Relaxed structures from a DFT study of these cases:
- a regular Sn-Al bond with added H near the interface of amorphous Al2O3 on SnO(001)
- a regular Sn-Al bond near the interface of amorphous Al2O3 on SnO(001)

They can include metastable forms and reference structures, such as a clean host or a free molecule. Learned potentials proposed many of the starting structures, and made any amorphous part.

A periodic cell (Al50HO123Sn48, net moment 1 μB), relaxed in r2SCAN+rVV10:
222
Lattice="10.7281 0 0 0 10.7281 0 0 0 28.4067" pbc="T T T"
Sn 7.035 2.022 1.693
Sn 1.701 2.078 1.735
Sn 4.471 4.678 1.697
Sn 9.892 4.774 1.67
Sn 7.096 7.424 1.671
Sn 9.655 10.161 1.682
Sn 1.774 7.485 1.87
Sn 4.25 10.051 1.899
O 8.49 3.413 2.728
O 0.257 0.782 2.845
O 5.855 6.011 2.835
O 3.17 6.078 2.835
O 8.54 6.101 2.802
O 0.302 8.84 2.828
O 5.612 0.647 2.863
O 8.285 0.748 2.942
O 5.804 3.327 2.938
O 3.126 3.387 2.912
O 0.436 3.463 2.946
O 0.505 6.155 2.915
O 5.664 8.688 2.857
O 8.355 8.787 2.886
O 2.921 0.711 2.983
O 2.983 8.739 3.151
Sn 9.716 2.109 4.009
Sn 7.191 4.715 3.97
Sn 9.752 7.457 4.005
Sn 7.011 10.085 4.041
Sn 4.388 2.046 4.077
Sn 1.801 4.743 4.057
Sn 4.468 7.328 4.077
Sn 1.554 10.158 4.105
Sn 7.112 1.949 6.497
Sn 1.755 1.965 6.506
Sn 4.535 4.609 6.507
Sn 9.901 4.65 6.494
Sn 1.778 7.324 6.504
Sn 7.144 7.311 6.497
Sn 4.351 9.976 6.505
Sn 9.713 10.01 6.497
O 0.332 0.63 7.61
O 5.694 0.584 7.607
O 3.176 3.278 7.637
O 8.542 3.298 7.596
O 3.193 5.961 7.614
O 8.557 5.984 7.624
O 5.717 8.632 7.621
O 0.347 8.674 7.607
O 3.008 0.596 7.688
O 8.371 0.62 7.705
O 0.489 3.309 7.708
O 5.86 3.267 7.724
O 0.517 5.993 7.695
O 5.879 5.95 7.679
O 3.04 8.641 7.737
O 8.4 8.663 7.705
Sn 4.437 1.922 8.81
Sn 9.793 1.953 8.788
Sn 1.854 4.633 8.803
Sn 7.223 4.623 8.797
Sn 4.462 7.289 8.796
Sn 9.821 7.323 8.797
Sn 1.666 9.998 8.798
Sn 7.029 9.991 8.799
Sn 10.003 4.409 11.148
Sn 1.87 1.797 11.206
Sn 4.681 4.467 11.212
Sn 1.947 7.165 11.169
Sn 7.129 7.2 11.179
Sn 9.769 9.948 11.155
Sn 7.189 1.815 11.253
Sn 4.423 9.867 11.274
O 8.656 5.827 12.222
O 0.399 0.486 12.297
O 3.322 3.12 12.345
O 3.305 5.81 12.302
O 0.376 8.542 12.278
O 8.432 0.449 12.446
O 5.757 0.484 12.401
O 0.626 3.153 12.429
O 8.666 3.15 12.356
O 5.989 5.84 12.431
O 0.629 5.855 12.378
O 5.767 8.536 12.398
O 3.061 0.457 12.509
O 5.982 3.16 12.524
O 3.063 8.495 12.525
O 8.443 8.481 12.48
Sn 9.886 7.166 13.191
Sn 2.021 4.453 13.457
Sn 7.339 4.509 13.54
Sn 1.697 9.871 13.507
Sn 4.531 1.816 13.622
Sn 9.904 1.816 13.563
Sn 4.535 7.145 13.598
Sn 7.093 9.872 13.576
O 10.469 4.378 15.638
Al 10.285 6.188 15.582
H 0.686 9.354 15.801
O 1.3 6.303 16.075
O 3.225 8.705 16.391
Al 1.372 4.507 16.528
O 0.424 8.789 16.573
O 9.015 6.035 16.87
Al 1.954 7.707 16.924
O 2.599 3.463 17.012
Al 9.552 4.346 17.175
O 8.873 0.11 17.334
O 0.571 1.561 17.359
O 8.63 2.966 17.636
Al 3.913 9.766 17.555
O 5.81 4.028 17.698
Al 9.925 9.442 17.687
Al 2.211 1.98 17.806
O 3.413 0.679 17.857
Al 9.704 1.549 17.943
O 8.437 8.538 17.879
O 5.693 9.39 17.973
O 0.316 4.651 18.072
Al 7.344 10.227 18.177
Al 8.411 6.861 18.328
Al 6.952 2.961 18.407
O 4.378 6.666 18.509
O 1.671 7.135 18.595
O 6.705 1.22 18.718
O 6.799 6.653 18.854
Al 5.783 5.146 19.034
Al 5.548 7.895 18.972
O 3.077 9.296 19.071
O 10.72 9.437 19.261
Al 0.523 5.903 19.355
O 9.473 6.175 19.556
O 9.579 1.23 19.652
O 2.241 1.923 19.666
Al 3.291 6.118 19.74
Al 3.039 0.25 19.812
O 7.112 4.08 19.818
Al 1.605 8.559 19.925
O 7.694 10.069 19.952
O 1.932 4.993 20.15
Al 6.442 0.758 20.481
O 4.627 5.139 20.466
Al 9.544 10.062 20.504
O 4.581 0.558 20.655
O 5.69 8.365 20.705
Al 2.113 3.289 20.795
O 0.563 7.25 20.766
O 3.006 7.348 21.026
Al 9.998 2.007 21.126
O 1.925 9.98 21.077
O 8.949 8.447 21.325
O 6.252 2.283 21.425
Al 9.413 6.66 21.352
Al 7.231 8.975 21.54
O 0.59 3.059 21.587
Al 7.255 3.872 21.59
O 8.857 3.142 21.85
O 3.574 3.158 21.796
O 10.087 0.381 21.874
O 7.861 5.8 21.892
Al 4.468 7.906 21.93
Al 4.627 1.776 21.969
Al 1.476 6.43 22.099
O 6.893 10.664 22.096
Al 4.351 4.819 22.258
O 10.577 5.579 22.347
Al 2.106 9.483 22.748
O 4.98 6.475 22.759
Al 10.114 3.903 22.948
O 2.622 5.277 22.894
O 6.032 4.312 23.021
O 3.864 9.204 22.97
O 6.891 8.22 23.101
Al 6.73 6.323 23.158
O 1.488 7.849 23.234
Al 7.384 0.591 23.627
Al 10.511 0.557 23.607
O 4.388 1.064 23.558
O 1.391 10.615 23.849
O 10.505 2.294 23.923
O 7.292 2.252 24.13
O 8.939 10.655 24.136
O 9.109 4.391 24.352
Al 4.66 9.956 24.381
O 3.999 3.667 24.631
Al 2.654 4.819 24.635
Al 5.867 3.337 24.688
O 6.407 10.383 24.826
O 7.147 6.608 24.858
Al 6.923 8.42 24.913
Al 1.438 7.442 24.95
Al 3.732 1.812 25.1
O 1.065 4.297 25.189
O 5.128 8.383 25.259
Al 8.385 2.963 25.443
O 2.881 6.43 25.412
O 10.658 6.714 25.463
Al 0.494 2.545 25.573
O 2.095 1.832 25.708
Al 10.074 5.02 25.715
O 3.604 10.609 25.652
O 1.429 8.903 25.826
Al 1.693 10.717 25.83
O 10.686 0.569 25.922
O 5.292 2.025 25.892
O 6.982 4.005 25.913
Al 9.083 10.573 25.928
O 8.451 8.841 26.032
Al 4.308 7.199 26.316
Al 6.315 0.73 26.44
O 8.021 1.172 26.425
Al 7.056 5.69 26.365
O 9.856 3.305 26.454
Al 9.576 7.537 26.681
O 8.765 5.954 26.866
O 5.53 6.197 26.989
O 3.417 8.235 27.448
Al 3.877 9.992 27.443
Al 1.587 8.678 27.631
O 5.535 10.474 27.588
O 2.112 10.406 27.693
O 10.653 8.159 27.881

A periodic cell (Al50HO123Sn48, net moment 1 μB), relaxed in r2SCAN+rVV10:
222
Lattice="10.7281 0 0 0 10.7281 0 0 0 28.4067" pbc="T T T"
Sn 7.051 1.969 1.695
Sn 1.717 2.058 1.734
Sn 4.491 4.637 1.697
Sn 9.91 4.75 1.668
Sn 7.11 7.376 1.673
Sn 9.666 10.134 1.681
Sn 1.79 7.468 1.867
Sn 4.264 10.008 1.896
O 8.509 3.373 2.714
O 0.27 0.771 2.844
O 3.189 6.049 2.827
O 5.874 5.956 2.846
O 8.558 6.06 2.818
O 0.314 8.829 2.835
O 5.627 0.592 2.879
O 5.822 3.272 2.942
O 3.144 3.361 2.925
O 0.523 6.145 2.923
O 5.677 8.632 2.861
O 8.367 8.747 2.882
O 2.934 0.687 2.981
O 8.297 0.709 2.967
O 0.453 3.453 2.954
O 2.993 8.71 3.172
Sn 9.732 2.086 4.006
Sn 7.211 4.663 3.968
Sn 9.769 7.431 4.004
Sn 7.023 10.035 4.043
Sn 4.402 2.004 4.077
Sn 1.821 4.726 4.056
Sn 4.48 7.286 4.076
Sn 1.567 10.139 4.103
Sn 7.112 1.892 6.496
Sn 1.764 1.975 6.512
Sn 4.544 4.57 6.517
Sn 9.918 4.648 6.513
Sn 7.155 7.249 6.507
Sn 1.774 7.325 6.526
Sn 4.348 9.942 6.508
Sn 9.714 9.988 6.504
O 5.692 0.518 7.622
O 0.331 0.645 7.598
O 8.552 3.254 7.561
O 3.202 5.953 7.604
O 5.714 8.565 7.604
O 0.343 8.687 7.645
O 3.007 0.59 7.681
O 8.369 0.578 7.733
O 5.872 3.199 7.729
O 0.501 3.326 7.733
O 3.189 3.269 7.667
O 5.892 5.882 7.705
O 8.572 5.944 7.676
O 0.524 6.015 7.739
O 8.401 8.617 7.699
O 3.037 8.634 7.769
Sn 4.444 1.885 8.821
Sn 9.791 1.936 8.768
Sn 1.87 4.639 8.829
Sn 7.236 4.555 8.807
Sn 4.469 7.254 8.79
Sn 9.818 7.32 8.831
Sn 7.021 9.929 8.804
Sn 1.67 10.011 8.808
Sn 9.921 4.244 11.052
Sn 9.836 10.12 11.099
Sn 1.895 1.87 11.209
Sn 4.722 4.413 11.249
Sn 2.088 7.161 11.213
Sn 6.995 7.159 11.158
Sn 7.156 1.698 11.273
Sn 4.37 9.851 11.292
O 0.394 0.653 12.265
O 8.645 3.015 12.277
O 8.788 5.631 12.274
O 3.398 5.801 12.312
O 0.276 8.753 12.304
O 5.748 0.397 12.438
O 3.327 3.116 12.367
O 0.607 3.294 12.422
O 5.696 8.459 12.357
O 8.44 0.34 12.49
O 3.058 0.473 12.471
O 5.983 3.074 12.53
O 6.061 5.764 12.495
O 8.289 8.303 12.454
O 0.841 6.107 12.609
O 3.042 8.501 12.603
Sn 9.902 7.177 12.859
Sn 2.029 4.479 13.522
Sn 4.514 1.775 13.64
Sn 9.919 1.853 13.584
Sn 7.375 4.412 13.576
Sn 7.089 9.77 13.58
Sn 1.694 9.928 13.602
Sn 4.543 7.124 13.66
H 9.708 7.211 14.637
O 10.506 4.617 15.607
Al 10.453 6.507 15.986
O 1.552 6.275 16.055
O 3.117 8.823 16.403
Al 1.415 4.54 16.514
O 0.134 8.193 16.675
O 8.948 6.052 16.936
O 2.629 3.499 17.041
Al 1.933 7.731 16.958
Al 9.548 4.376 17.088
O 8.911 0.047 17.31
O 0.575 1.662 17.302
O 8.649 2.969 17.569
Al 9.889 9.29 17.645
Al 3.892 9.807 17.578
O 5.828 4.045 17.67
Al 2.207 2.02 17.816
O 3.409 0.72 17.89
Al 9.714 1.525 17.884
O 0.306 4.738 18.026
O 8.331 8.536 17.971
O 5.671 9.413 17.977
Al 7.353 10.217 18.185
Al 6.979 2.98 18.375
Al 8.366 6.844 18.401
O 4.371 6.7 18.483
O 6.724 1.237 18.698
O 1.741 7.113 18.651
O 6.764 6.643 18.931
Al 5.754 5.143 19.025
Al 5.539 7.913 18.979
O 3.068 9.326 19.093
O 10.725 9.438 19.214
Al 0.512 5.92 19.371
O 9.602 1.251 19.604
O 9.47 6.182 19.599
O 2.209 1.948 19.678
Al 3.246 6.163 19.694
Al 3.024 0.283 19.821
O 7.104 4.082 19.804
Al 1.6 8.579 19.936
O 7.694 10.121 19.97
O 1.903 5.011 20.178
O 4.581 5.154 20.434
Al 6.438 0.787 20.47
Al 9.549 10.084 20.459
O 4.572 0.59 20.653
O 5.684 8.409 20.707
Al 2.103 3.312 20.811
O 0.554 7.282 20.781
O 3 7.366 21.031
Al 9.99 2.036 21.083
O 1.901 10.005 21.088
O 8.946 8.474 21.313
O 6.25 2.305 21.424
Al 9.418 6.686 21.374
Al 7.231 9.01 21.541
O 0.58 3.067 21.603
Al 7.252 3.892 21.579
O 10.066 0.41 21.839
O 3.568 3.174 21.803
O 8.854 3.158 21.836
O 7.864 5.812 21.901
Al 4.461 7.931 21.917
Al 4.628 1.798 21.972
Al 1.483 6.443 22.092
O 6.863 10.688 22.107
Al 4.343 4.848 22.23
O 10.581 5.596 22.362
O 4.985 6.499 22.736
Al 2.096 9.497 22.752
Al 10.11 3.913 22.942
O 2.627 5.294 22.899
O 6.017 4.329 23.015
O 3.856 9.223 22.969
O 6.906 8.241 23.102
Al 6.728 6.345 23.153
O 1.488 7.862 23.238
Al 7.383 0.611 23.626
Al 10.5 0.581 23.557
O 4.386 1.082 23.562
O 10.491 2.303 23.934
O 1.365 10.627 23.851
O 7.287 2.271 24.13
O 8.946 10.679 24.133
O 9.107 4.406 24.351
Al 4.662 9.978 24.37
O 3.994 3.677 24.649
Al 2.651 4.829 24.635
Al 5.86 3.354 24.684
O 6.41 10.399 24.831
O 7.14 6.625 24.858
Al 1.439 7.454 24.949
Al 6.927 8.438 24.911
Al 3.73 1.832 25.103
O 1.064 4.304 25.197
O 5.129 8.402 25.26
Al 8.382 2.983 25.438
O 2.881 6.441 25.414
O 10.662 6.727 25.47
Al 0.484 2.547 25.583
O 3.597 10.616 25.645
O 2.092 1.842 25.709
Al 10.078 5.032 25.711
Al 1.681 0.006 25.828
O 1.42 8.918 25.827
O 5.29 2.036 25.895
O 6.977 4.023 25.912
Al 9.089 10.597 25.924
O 10.686 0.593 25.976
O 8.46 8.86 26.034
Al 4.31 7.208 26.309
Al 6.314 0.742 26.438
O 8.018 1.187 26.427
Al 7.056 5.707 26.362
O 9.849 3.325 26.46
Al 9.581 7.552 26.683
O 8.763 5.973 26.87
O 5.533 6.217 26.999
O 3.415 8.242 27.443
Al 3.877 9.997 27.414
Al 1.589 8.691 27.623
O 5.526 10.495 27.595
O 2.121 10.413 27.701
O 10.662 8.159 27.896

A periodic cell (Al50HO123Sn48, net moment 1 μB), relaxed in r2SCAN+rVV10:
222
Lattice="10.7281 0 0 0 10.7281 0 0 0 28.4067" pbc="T T T"
Sn 7.08 2.035 1.682
Sn 1.749 2.064 1.734
Sn 4.488 4.69 1.696
Sn 9.917 4.792 1.666
Sn 7.13 7.446 1.669
Sn 9.727 10.162 1.677
Sn 1.814 7.476 1.882
Sn 4.31 10.044 1.887
O 8.517 3.438 2.744
O 5.873 6.027 2.828
O 8.559 6.123 2.814
O 5.674 0.66 2.867
O 0.319 0.781 2.871
O 8.347 0.772 2.934
O 5.831 3.343 2.928
O 3.151 3.38 2.926
O 0.465 3.463 2.931
O 3.193 6.063 2.881
O 0.524 6.155 2.937
O 5.728 8.7 2.897
O 0.359 8.842 2.856
O 8.413 8.81 2.885
O 2.983 0.709 2.996
O 3.036 8.727 3.17
Sn 9.762 2.121 4.001
Sn 7.211 4.732 3.961
Sn 9.787 7.469 4.009
Sn 7.075 10.107 4.036
Sn 4.436 2.049 4.069
Sn 1.823 4.733 4.061
Sn 4.509 7.335 4.089
Sn 1.621 10.155 4.114
Sn 1.761 2.007 6.527
Sn 7.126 2.017 6.514
Sn 4.511 4.67 6.524
Sn 9.877 4.721 6.515
Sn 1.778 7.37 6.528
Sn 7.146 7.384 6.523
Sn 4.389 10.03 6.527
Sn 9.751 10.081 6.525
O 5.732 0.652 7.619
O 3.16 3.321 7.648
O 8.526 3.376 7.617
O 3.171 6.004 7.639
O 8.539 6.061 7.644
O 0.377 8.726 7.621
O 3.048 0.639 7.683
O 0.368 0.687 7.651
O 8.409 0.699 7.699
O 5.843 3.335 7.704
O 0.472 3.369 7.681
O 0.495 6.045 7.705
O 5.858 6.015 7.669
O 3.067 8.686 7.715
O 5.747 8.699 7.651
O 8.427 8.743 7.699
Sn 4.449 1.983 8.818
Sn 9.809 2.038 8.816
Sn 1.83 4.68 8.825
Sn 7.2 4.693 8.817
Sn 4.462 7.345 8.827
Sn 9.827 7.389 8.825
Sn 1.71 10.043 8.824
Sn 7.07 10.063 8.819
Sn 1.769 1.891 11.247
Sn 9.727 10.064 11.244
Sn 7.151 2.036 11.301
Sn 4.632 4.64 11.276
Sn 1.802 7.26 11.333
Sn 7.142 7.307 11.262
Sn 4.337 9.962 11.309
Sn 9.944 4.719 11.358
O 3.252 3.225 12.239
O 5.704 0.643 12.313
O 0.309 8.6 12.347
O 0.35 0.568 12.356
O 8.387 0.673 12.434
O 0.536 3.203 12.441
O 8.586 3.38 12.435
O 3.313 5.944 12.377
O 8.611 6.113 12.414
O 5.681 8.658 12.385
O 8.307 8.725 12.379
O 3.017 0.574 12.476
O 5.906 3.324 12.532
O 0.68 5.851 12.452
O 5.959 5.975 12.456
O 3.001 8.614 12.546
Sn 1.97 4.517 13.503
Sn 4.455 1.95 13.578
Sn 9.849 1.955 13.621
Sn 7.296 4.706 13.641
Sn 4.49 7.298 13.642
Sn 9.696 7.714 13.647
Sn 1.654 9.999 13.638
Sn 7.028 10.076 13.573
H 9.502 9.389 14.466
O 10.51 4.476 15.616
Al 10.427 6.418 15.84
O 1.541 6.167 16.055
O 3.091 8.728 16.417
Al 1.397 4.449 16.537
O 0.133 8.093 16.681
O 8.964 5.973 16.908
Al 1.897 7.631 16.947
O 2.624 3.409 17.037
Al 9.552 4.306 17.098
O 0.571 1.563 17.302
O 8.893 10.712 17.304
O 8.64 2.9 17.566
Al 9.882 9.221 17.595
Al 3.875 9.713 17.579
O 5.814 3.974 17.667
Al 2.199 1.933 17.811
O 3.398 0.63 17.894
Al 9.704 1.455 17.869
O 8.321 8.47 17.942
O 5.662 9.338 17.971
O 0.304 4.623 18.056
Al 7.345 10.146 18.168
Al 6.97 2.912 18.365
Al 8.378 6.777 18.363
O 4.386 6.618 18.49
O 6.711 1.169 18.692
O 1.75 7.026 18.653
O 6.779 6.571 18.915
Al 5.748 5.081 19.014
Al 5.553 7.838 18.971
O 3.069 9.244 19.107
O 10.713 9.369 19.185
Al 0.508 5.842 19.359
O 9.59 1.182 19.593
O 9.469 6.121 19.582
O 2.207 1.875 19.678
Al 3.242 6.097 19.689
Al 3.022 0.209 19.814
O 7.098 4.014 19.797
Al 1.577 8.515 19.915
O 7.684 10.05 19.958
O 1.899 4.948 20.197
O 4.58 5.085 20.436
Al 9.544 10.023 20.428
Al 6.433 0.718 20.458
O 4.568 0.519 20.652
O 5.688 8.332 20.704
Al 2.1 3.241 20.805
O 0.548 7.218 20.775
O 2.997 7.287 21.04
Al 9.982 1.974 21.064
O 1.883 9.935 21.081
O 8.948 8.413 21.303
O 6.249 2.235 21.422
Al 9.422 6.627 21.355
Al 7.234 8.944 21.527
O 0.575 2.996 21.599
Al 7.249 3.828 21.566
O 10.057 0.348 21.822
O 3.562 3.107 21.807
O 8.849 3.091 21.833
O 7.868 5.747 21.895
Al 4.459 7.859 21.908
Al 4.627 1.733 21.962
Al 1.489 6.372 22.076
O 6.864 10.62 22.101
Al 4.342 4.784 22.226
O 10.582 5.53 22.354
O 4.989 6.434 22.741
Al 2.091 9.423 22.739
Al 10.109 3.85 22.928
O 2.629 5.23 22.908
O 6.018 4.26 23.012
O 3.855 9.156 22.961
Al 6.734 6.286 23.144
O 6.914 8.18 23.098
O 1.488 7.791 23.235
Al 10.503 0.523 23.527
Al 7.394 0.55 23.61
O 4.393 1.018 23.556
O 1.36 10.557 23.845
O 10.495 2.239 23.936
O 7.296 2.205 24.134
O 8.957 10.624 24.13
Al 4.67 9.919 24.348
O 9.119 4.343 24.352
Al 2.657 4.767 24.636
Al 5.868 3.293 24.674
O 4 3.615 24.654
O 6.419 10.337 24.822
O 7.145 6.565 24.854
Al 1.449 7.389 24.943
Al 6.936 8.378 24.902
Al 3.737 1.775 25.091
O 1.076 4.24 25.214
O 5.137 8.347 25.263
Al 8.391 2.926 25.432
O 2.891 6.38 25.422
O 10.675 6.664 25.48
Al 0.488 2.481 25.583
O 3.602 10.549 25.628
O 2.099 1.776 25.699
Al 10.093 4.967 25.709
O 1.429 8.854 25.825
Al 1.683 10.673 25.808
O 5.296 1.972 25.889
O 6.982 3.963 25.909
Al 9.1 10.54 25.917
O 10.696 0.532 25.997
O 8.474 8.801 26.034
Al 4.322 7.148 26.308
Al 6.322 0.676 26.421
O 8.024 1.12 26.435
Al 7.065 5.648 26.356
O 9.854 3.263 26.464
Al 9.594 7.494 26.685
O 8.768 5.918 26.877
O 5.55 6.167 27.012
Al 3.887 9.937 27.377
O 3.427 8.183 27.451
Al 1.599 8.64 27.614
O 5.529 10.443 27.592
O 2.14 10.356 27.698
O 10.676 8.099 27.907

A periodic cell (Al50HO123Sn48, charge +1), relaxed in r2SCAN+rVV10:
222
Lattice="10.7281 0 0 0 10.7281 0 0 0 28.4067" pbc="T T T"
Sn 7.15 1.934 1.695
Sn 1.815 1.996 1.735
Sn 4.592 4.584 1.692
Sn 10.01 4.71 1.665
Sn 7.193 7.344 1.67
Sn 9.747 10.094 1.682
Sn 1.864 7.406 1.854
Sn 4.339 9.954 1.879
O 8.617 3.345 2.725
O 5.965 5.917 2.847
O 3.279 5.986 2.819
O 8.648 6.032 2.807
O 0.386 8.777 2.833
O 5.712 0.55 2.86
O 0.362 0.716 2.855
O 3.253 3.301 2.927
O 0.612 6.089 2.947
O 5.753 8.594 2.87
O 8.442 8.715 2.894
O 3.023 0.628 3.004
O 8.383 0.684 2.987
O 5.932 3.231 2.958
O 0.559 3.399 2.953
O 3.064 8.64 3.175
Sn 9.832 2.043 4.005
Sn 7.312 4.63 3.961
Sn 1.925 4.669 4.047
Sn 9.855 7.388 3.999
Sn 7.101 10.002 4.038
Sn 4.504 1.948 4.07
Sn 4.563 7.235 4.065
Sn 1.653 10.075 4.098
Sn 1.838 1.913 6.544
Sn 7.201 1.89 6.542
Sn 4.632 4.55 6.542
Sn 9.992 4.604 6.532
Sn 1.878 7.281 6.541
Sn 7.245 7.256 6.538
Sn 4.445 9.917 6.545
Sn 9.806 9.965 6.542
O 8.632 3.247 7.641
O 3.098 0.546 7.727
O 5.782 0.518 7.667
O 0.421 0.585 7.67
O 3.264 3.226 7.686
O 3.296 5.906 7.655
O 5.982 5.888 7.727
O 8.661 5.933 7.683
O 0.623 5.951 7.743
O 0.446 8.632 7.656
O 5.819 8.572 7.669
O 8.458 0.569 7.768
O 5.946 3.201 7.783
O 0.578 3.268 7.76
O 3.14 8.585 7.796
O 8.501 8.609 7.763
Sn 4.525 1.864 8.839
Sn 9.885 1.91 8.829
Sn 1.952 4.587 8.824
Sn 7.321 4.566 8.834
Sn 4.568 7.227 8.831
Sn 9.928 7.274 8.835
Sn 1.764 9.948 8.837
Sn 7.127 9.929 8.837
Sn 1.898 1.854 11.3
Sn 10.022 4.441 11.278
Sn 4.739 4.482 11.338
Sn 2.014 7.13 11.291
Sn 7.227 7.183 11.344
Sn 9.749 9.915 11.324
Sn 7.215 1.82 11.393
Sn 4.535 9.857 11.4
O 3.346 3.121 12.39
O 0.697 5.846 12.444
O 3.389 5.845 12.413
O 8.725 5.829 12.392
O 0.463 8.547 12.432
O 0.426 0.465 12.459
O 5.784 0.475 12.545
O 0.632 3.147 12.53
O 8.677 3.154 12.451
O 5.836 8.514 12.531
O 3.082 0.469 12.587
O 8.459 0.46 12.578
O 6.065 5.822 12.562
O 8.536 8.488 12.601
O 5.998 3.155 12.654
O 3.126 8.512 12.683
Sn 9.973 7.128 13.439
Sn 1.748 9.867 13.396
Sn 2.036 4.465 13.587
Sn 4.555 1.855 13.736
Sn 9.928 1.865 13.701
Sn 7.389 4.498 13.701
Sn 7.154 9.859 13.731
Sn 4.616 7.119 13.753
H 1.494 9.961 15.066
O 10.596 4.658 15.634
Al 10.547 6.654 16.003
O 1.679 6.309 16.21
O 3.258 8.82 16.341
O 10.669 8.309 16.524
Al 1.403 4.587 16.633
O 8.957 6.09 16.9
Al 9.544 4.424 17.049
O 2.65 3.583 17.148
O 0.574 1.713 17.248
Al 2.627 7.455 17.182
O 8.86 0.075 17.302
O 8.648 2.986 17.492
Al 3.87 9.906 17.53
Al 9.802 9.288 17.604
O 5.825 3.988 17.661
O 3.407 0.803 17.849
Al 9.715 1.541 17.842
Al 2.187 2.068 17.821
O 8.217 8.565 18.001
O 5.62 9.466 17.967
O 0.246 4.726 18.088
Al 7.311 10.241 18.18
Al 7.016 2.938 18.325
O 4.061 6.942 18.291
Al 8.27 6.855 18.336
O 6.682 1.238 18.675
O 6.595 6.6 18.739
O 1.641 7.13 18.68
Al 5.454 7.936 18.891
O 2.942 9.388 18.995
Al 5.828 5.013 19.051
O 10.628 9.455 19.193
Al 0.415 5.954 19.384
O 9.574 1.306 19.565
O 9.362 6.236 19.579
O 2.143 1.955 19.672
Al 3.157 6.207 19.675
Al 2.955 0.298 19.812
O 7.145 4.042 19.791
Al 1.474 8.629 19.865
O 7.646 10.162 19.975
O 1.847 5.045 20.191
O 4.561 5.256 20.306
Al 6.383 0.8 20.45
Al 9.482 10.095 20.445
O 4.514 0.607 20.624
O 5.638 8.385 20.631
Al 2.052 3.336 20.788
O 0.476 7.312 20.778
O 2.96 7.39 21.007
Al 9.965 2.054 21.058
O 1.847 10.014 21.052
O 8.879 8.496 21.314
O 6.208 2.32 21.396
Al 9.355 6.714 21.362
Al 7.166 9.027 21.512
O 0.555 3.072 21.614
Al 7.236 3.884 21.591
O 3.566 3.228 21.712
O 10.014 0.426 21.808
O 8.829 3.161 21.831
Al 4.583 1.821 21.942
O 7.805 5.818 21.871
Al 4.421 7.954 21.879
Al 1.431 6.455 22.063
O 6.767 10.693 22.096
Al 4.302 4.882 22.174
O 10.528 5.605 22.332
O 4.939 6.51 22.68
Al 2.045 9.5 22.717
Al 10.081 3.921 22.934
O 2.59 5.306 22.86
O 3.812 9.243 22.928
O 5.964 4.344 22.977
Al 6.673 6.356 23.125
O 6.821 8.251 23.067
O 1.447 7.868 23.215
Al 10.445 0.585 23.528
O 4.322 1.109 23.527
Al 7.327 0.621 23.6
O 1.312 10.631 23.819
O 10.426 2.302 23.924
O 7.233 2.285 24.095
O 8.89 10.682 24.101
O 9.057 4.419 24.327
Al 4.612 9.99 24.333
O 3.942 3.684 24.617
Al 2.603 4.838 24.596
Al 5.806 3.364 24.658
O 7.092 6.638 24.827
O 6.356 10.409 24.809
Al 1.393 7.461 24.924
Al 6.874 8.449 24.884
Al 3.675 1.846 25.076
O 1.011 4.31 25.143
O 5.075 8.413 25.232
Al 8.336 2.995 25.406
O 2.835 6.446 25.385
O 10.618 6.736 25.452
Al 0.432 2.555 25.561
O 3.545 10.624 25.609
O 2.039 1.848 25.689
Al 10.029 5.043 25.686
Al 1.629 0.013 25.796
O 1.37 8.926 25.802
O 5.238 2.046 25.866
O 6.927 4.034 25.879
Al 9.037 10.604 25.893
O 10.635 0.592 25.956
O 8.416 8.868 26.017
Al 7.012 5.717 26.334
Al 4.264 7.211 26.279
Al 6.263 0.755 26.411
O 7.968 1.198 26.394
O 9.802 3.338 26.436
Al 9.543 7.56 26.671
O 8.717 5.983 26.849
O 5.492 6.231 26.976
O 3.37 8.246 27.414
Al 3.833 10 27.365
Al 1.552 8.695 27.59
O 5.47 10.518 27.575
O 2.087 10.414 27.684
O 10.639 8.144 27.892
